Relaxed structures from a DFT study of P on Al's site in Al7BN8 (Cm)

They can include metastable forms and reference structures, such as a clean host or a free molecule. Learned potentials proposed many of the starting structures, and made any amorphous part.

A periodic cell (Al41B6N48P, charge +1, net moment 1 μB), relaxed in DD-RSH-CAM:
96
Lattice="9.7657 0 0.0055 4.8829 -9.1373 0.0027 -0.0177 0 -10.5579" pbc="T T T"
Al 5.008 -6.078 -10.517
Al 9.781 -6.085 -10.532
N 12.907 -6.087 -10.494
N 8.016 -3.061 -10.533
Al 4.836 -3.046 -10.541
Al 9.902 -3.046 -10.539
N 3.137 -0.011 -10.517
Al 5.022 -0.003 -10.525
Al 9.75 -0.034 -10.547
Al 12.303 -7.64 -9.701
Al 7.367 -1.579 -9.651
Al 7.464 -7.65 -9.622
N 10.426 -7.587 -9.601
N 5.483 -4.557 -9.622
N 10.373 -4.584 -9.61
Al 2.494 -4.549 -9.599
Al 7.368 -4.542 -9.64
Al 2.524 -1.536 -9.607
N 5.496 -1.548 -9.635
N 10.382 -1.495 -9.626
N 5.539 -7.643 -9.492
N 13.16 -7.961 -8.035
P 4.976 -7.708 -7.921
Al 4.876 -4.568 -7.878
Al 4.932 -1.536 -7.863
Al 9.808 -1.543 -7.882
N 7.984 -7.697 -7.779
Al 9.901 -7.608 -7.825
N 7.892 -4.473 -7.78
Al 9.814 -4.514 -7.848
N 7.906 -1.756 -7.787
N 2.981 -4.821 -7.684
N 3.017 -1.217 -7.733
N 5.667 -8.996 -7.086
N 5.449 -6.296 -7.123
Al 2.532 -2.96 -7.058
B 7.446 -9.047 -6.994
Al 7.374 -6.108 -6.99
N 5.705 -3.098 -6.998
B 7.334 -3.08 -6.995
N 10.438 -3.005 -6.991
Al 7.424 -0.124 -6.99
N 5.591 -0.002 -7.001
N 10.585 -6.032 -6.934
B 12.061 -5.729 -6.728
N 7.86 -9.081 -5.407
N 12.699 -6.044 -5.369
N 7.862 -3.047 -5.391
Al 9.773 -9.128 -5.28
N 12.888 -9.122 -5.253
Al 4.837 -6.109 -5.293
N 7.959 -6.078 -5.256
N 3.118 -3.021 -5.286
Al 4.994 -3.043 -5.256
Al 9.761 -3.024 -5.274
Al 4.985 -9.101 -5.248
Al 9.831 -6.073 -5.197
N 5.473 -7.57 -4.357
N 5.473 -4.616 -4.387
Al 7.358 -4.586 -4.356
Al 2.501 -1.522 -4.393
N 5.49 -1.495 -4.362
Al 7.371 -1.491 -4.363
N 10.382 -1.506 -4.381
Al 7.363 -7.564 -4.341
N 10.351 -7.625 -4.342
Al 12.221 -7.642 -4.35
Al 2.473 -4.468 -4.326
N 10.358 -4.521 -4.339
Al 4.946 -7.621 -2.567
Al 9.842 -7.6 -2.552
Al 4.959 -4.56 -2.576
Al 9.828 -4.573 -2.558
Al 4.954 -1.536 -2.576
Al 9.848 -1.495 -2.583
N 12.8 -7.73 -2.52
N 7.919 -7.476 -2.504
N 7.907 -4.709 -2.511
N 3.042 -4.434 -2.524
N 3.035 -1.63 -2.548
N 7.926 -1.396 -2.531
N 5.555 -9.118 -1.693
N 5.712 -6.105 -1.706
B 7.349 -6.1 -1.712
N 10.436 -6.083 -1.695
Al 12.277 -6.076 -1.681
N 5.544 -3.05 -1.709
B 2.457 -3.037 -1.739
Al 7.383 -3.047 -1.697
N 10.583 -3.032 -1.748
Al 2.516 -0.002 -1.69
N 5.714 -0.002 -1.73
B 7.348 -0.02 -1.729
N 2.963 -3.043 -0.213
N 7.883 -0.03 -0.178
N 7.884 -6.103 -0.104
